Relaxed structures from a DFT study of the etch step F(g) → F (on its neighbour Ge), with none of the surface's bonds parted (the first reaction of F• near the Ge-Ge back bond of (*Ge)GeF3; once the site has reacted with 2 F2) on Si0.5Ge0.5(100)-(2×1), with one F on each dimer atom

They can include metastable forms and reference structures, such as a clean host or a free molecule. Learned potentials proposed many of the starting structures, and made any amorphous part.

A slab (F9Ge27H16Si28, net moment 1 μB), relaxed in r2SCAN+rVV10 with the first 32 atoms held:
80
Lattice="11.0667 0 0 0 11.0667 0 0 0 25" pbc="T T F"
H 3.598 0.842 6.015
H 9.121 0.841 6.006
H 4.704 1.916 6.021
H 10.257 1.954 6.036
H 0.807 3.582 6.037
H 6.372 3.599 6.017
H 1.93 4.685 6.029
H 7.483 4.721 6.046
H 9.133 6.326 6.044
H 3.584 6.371 6
H 4.724 7.488 6.036
H 10.237 7.505 6.044
H 0.831 9.102 6.049
H 6.342 9.119 6.042
H 1.928 10.234 6.017
H 7.467 10.225 6.018
Ge 2.767 0 6.959
Ge 8.3 0 6.959
Si 0 2.767 6.959
Ge 5.533 2.767 6.959
Ge 2.767 5.533 6.959
Si 8.3 5.533 6.959
Si 0 8.3 6.959
Si 5.533 8.3 6.959
Si 1.383 1.383 8.343
Ge 6.917 1.383 8.343
Si 4.15 4.15 8.343
Ge 9.683 4.15 8.343
Si 1.383 6.917 8.343
Si 6.917 6.917 8.343
Ge 4.15 9.683 8.343
Ge 9.683 9.683 8.343
Si 2.74 2.799 9.67
Si 0.038 5.521 9.701
Ge 5.532 5.532 9.725
Ge 2.75 8.282 9.742
Si 8.265 8.292 9.686
Si 5.541 11.064 9.716
Ge 0.002 0.039 9.766
Ge 8.33 2.742 9.785
Ge 4.137 1.407 11.027
Ge 9.656 6.892 11.022
Si 1.376 4.134 11.088
Si 6.925 4.152 11.068
Si 1.402 9.699 11.076
Ge 6.908 9.675 11.127
Si 9.708 1.394 11.216
Ge 4.158 6.924 11.213
Si 8.244 5.522 12.396
Ge 11.055 8.322 12.401
Si 2.783 11.057 12.384
Si 0.072 2.758 12.516
Ge 5.575 2.792 12.454
Ge 2.715 5.481 12.58
Si 5.547 8.333 12.594
Ge 8.323 11.058 12.611
Si 1.436 1.303 13.812
Ge 9.743 4.259 13.802
Si 6.965 6.892 13.827
Si 4.119 9.763 13.848
Ge 1.301 6.947 13.945
Si 9.763 9.651 13.912
Ge 6.84 1.375 13.966
Ge 4.188 4.112 13.956
F 8.726 3.185 14.795
Ge 3.26 2.174 15.113
Ge 8.808 7.794 15.091
Ge 2.246 8.893 15.081
Si 0.485 10.626 15.069
Si 5.001 0.437 15.153
Si 5.572 5.593 15.198
Si 10.546 6.048 15.19
F 4.612 6.602 15.969
F 6.418 4.793 16.272
F 0.133 11.053 16.564
F 5.347 11.065 16.643
F 2.742 2.577 16.728
F 10.892 5.625 16.683
F 8.275 8.217 16.697
F 2.624 8.577 16.75

A slab (F13Ge28H16Si28), relaxed in r2SCAN+rVV10 with the first 32 atoms held:
85
Lattice="11.0667 0 0 0 11.0667 0 0 0 25" pbc="T T F"
H 3.598 0.842 6.015
H 9.121 0.841 6.005
H 4.704 1.916 6.021
H 10.257 1.954 6.036
H 0.807 3.582 6.037
H 6.372 3.599 6.016
H 1.93 4.685 6.029
H 7.483 4.721 6.046
H 9.133 6.326 6.044
H 3.584 6.371 6
H 4.724 7.489 6.036
H 10.237 7.505 6.044
H 0.831 9.102 6.049
H 6.342 9.119 6.042
H 1.928 10.234 6.016
H 7.467 10.225 6.018
Ge 2.767 0 6.959
Ge 8.3 0 6.959
Si 0 2.767 6.959
Ge 5.533 2.767 6.959
Ge 2.767 5.533 6.959
Si 8.3 5.533 6.959
Si 0 8.3 6.959
Si 5.533 8.3 6.959
Si 1.383 1.383 8.343
Ge 6.917 1.383 8.343
Si 4.15 4.15 8.343
Ge 9.683 4.15 8.343
Si 1.383 6.917 8.343
Si 6.917 6.917 8.343
Ge 4.15 9.683 8.343
Ge 9.683 9.683 8.343
Si 2.758 2.795 9.648
Si 0.037 5.535 9.705
Ge 5.528 5.535 9.722
Si 8.268 8.28 9.691
Si 5.551 11.064 9.717
Ge 0.006 0.034 9.753
Ge 8.327 2.734 9.786
Ge 2.741 8.273 9.756
Ge 4.132 1.4 11.028
Si 1.432 4.162 11.045
Si 6.92 4.149 11.074
Ge 9.639 6.891 11.077
Si 1.351 9.682 11.104
Ge 6.928 9.677 11.137
Si 9.733 1.398 11.21
Ge 4.17 6.928 11.231
Si 0.159 2.765 12.427
Ge 5.516 2.839 12.445
Si 8.229 5.471 12.449
Si 2.767 11.043 12.363
Ge 10.933 8.406 12.481
Ge 2.722 5.491 12.596
Si 5.576 8.325 12.6
Ge 8.405 11.007 12.607
Ge 9.88 4.237 13.739
Si 1.437 1.299 13.776
Si 4.057 9.7 13.806
Ge 6.741 1.281 13.883
Si 6.964 6.87 13.867
Ge 1.241 6.986 13.945
Ge 4.179 4.112 14.06
Si 9.435 9.939 14.556
F 9.353 2.769 14.711
Si 4.924 0.339 15.11
Ge 3.24 2.123 15.135
Ge 2.19 8.914 15.074
Si 10.556 6.005 15.207
Ge 8.795 7.703 15.197
Si 0.513 10.695 15.152
Si 5.378 5.819 15.252
F 4.215 6.931 15.318
F 7.563 4.365 15.403
F 8.509 10.733 15.652
Ge 7.406 2.634 15.777
F 5.822 2.782 16.532
F 5.387 10.952 16.56
F 0.445 0.155 16.656
F 2.675 2.501 16.73
F 10.93 5.522 16.671
F 2.595 8.626 16.741
F 5.724 5.584 16.764
F 8.185 7.827 16.828
F 8.395 2.364 17.13
